Relaxed structures: In0.5625Al0.25Ga0.1875As/GaAs0.0625Sb0.9375 on InP(110)

Each layer is strained to the substrate's lattice, and an alloy is one quasirandom cell.

A superlattice of the two layers (Al8As34Ga38In18Sb30), relaxed in r2SCAN:
128
Lattice="8.3226 0 0 0 11.77 0 0 0 34.2557" pbc="T T T"
As 2.083 4.301 1.024
As 6.241 4.258 1.033
In 4.183 5.844 1.048
As 2.082 10.141 0.988
In 8.303 11.649 1.043
In 8.304 5.832 1.13
As 6.246 10.069 1.116
In 4.184 11.656 1.117
In 2.058 2.822 3.189
In 6.259 2.817 3.235
As 4.257 7.362 3.175
In 2.055 8.773 3.231
Ga 6.253 8.765 3.227
As -0.001 1.231 3.284
As 4.157 1.28 3.333
As 8.211 7.282 3.318
As 1.974 4.474 5.222
In 4.196 5.852 5.295
Al 8.283 5.865 5.321
As 6.238 10.215 5.27
Al 4.189 11.638 5.323
Al 8.29 11.63 5.309
As 6.342 4.354 5.372
As 2.078 10.322 5.383
As 4.264 1.384 7.254
As 8.216 1.354 7.261
In 2.063 2.841 7.266
Ga 6.257 2.829 7.296
As 0 7.383 7.259
As 4.153 7.462 7.344
Al 2.061 8.782 7.304
Ga 6.252 8.768 7.303
As 6.245 4.211 9.325
As 2.07 10.131 9.332
As 2.081 4.323 9.416
In 4.2 5.847 9.413
In 8.286 5.85 9.412
As 6.254 10.032 9.428
In 4.195 11.644 9.417
In 8.29 11.65 9.434
Ga 6.253 8.76 11.545
As 4.159 1.273 11.644
In 2.064 2.839 11.561
In 6.255 2.833 11.562
As 4.265 7.347 11.562
As 8.207 7.272 11.636
In 2.058 8.765 11.566
As 0 1.245 11.673
As 1.981 4.49 13.583
As 6.239 10.211 13.57
Al 4.194 11.633 13.646
As 6.34 4.358 13.699
In 4.2 5.867 13.708
Al 8.282 5.862 13.651
As 2.085 10.313 13.71
Al 8.292 11.619 13.693
As 4.263 1.39 15.578
In 2.06 2.83 15.593
Ga 6.268 2.825 15.609
As 8.322 7.385 15.6
Al 2.057 8.787 15.63
Ga 6.267 8.794 15.604
As 8.223 1.344 15.667
As 4.163 7.471 15.781
Ga 8.307 6.026 17.648
Ga 4.179 0.1 17.663
Sb 6.266 4.411 17.721
Ga 4.184 5.989 17.745
Ga 8.303 0.18 17.839
Sb 2.063 4.482 17.822
Sb 6.265 10.335 17.764
Sb 2.054 10.376 17.758
Sb 4.166 1.528 19.879
As 8.321 1.55 19.922
Ga 6.334 2.991 19.936
Sb 8.319 7.407 19.894
Ga 2.085 8.941 19.94
Ga 1.992 2.985 19.974
Sb 4.166 7.4 19.952
Ga 6.239 8.936 19.968
Ga 0.004 0.196 22.011
Ga 4.16 0.123 22.092
Sb 6.259 4.445 22.124
Ga 0.004 5.993 22.099
Ga 4.16 5.965 22.128
Sb 2.063 10.386 22.117
Sb 6.262 10.397 22.131
Sb 2.066 4.438 22.157
Sb 0.001 1.513 24.316
Sb 4.163 1.531 24.308
Ga 6.254 3.051 24.334
Sb 0.002 7.417 24.3
Sb 4.165 7.429 24.319
Ga 2.066 8.97 24.331
Ga 6.263 8.972 24.344
Ga 2.071 3.049 24.366
Ga 4.167 0.105 26.506
Sb 6.261 4.447 26.546
Ga 4.166 5.974 26.513
Ga 8.321 6.005 26.503
Sb 2.063 10.381 26.549
Ga 8.322 0.182 26.605
Sb 2.065 4.454 26.566
Sb 6.263 10.374 26.572
As 0.001 1.538 28.683
Sb 4.164 1.528 28.7
Ga 1.988 2.967 28.74
Ga 6.338 2.969 28.73
Sb 0.001 7.415 28.707
Sb 4.164 7.415 28.688
Ga 2.083 8.943 28.738
Ga 6.243 8.944 28.776
Ga 0 0.199 30.76
Ga 4.162 5.937 30.828
Ga 4.162 0.117 30.896
Sb 2.063 4.422 30.935
Sb 6.263 4.428 30.926
Ga 0.002 5.982 30.889
Sb 2.058 10.391 30.921
Sb 6.266 10.391 30.967
Sb 8.321 1.523 33.039
Sb 4.163 7.404 32.997
Sb 4.165 1.519 33.108
Sb 0 7.398 33.083
Ga 2.074 8.936 33.127
Ga 2.079 3.055 33.185
Ga 6.245 3.052 33.171
Ga 6.25 8.934 33.189
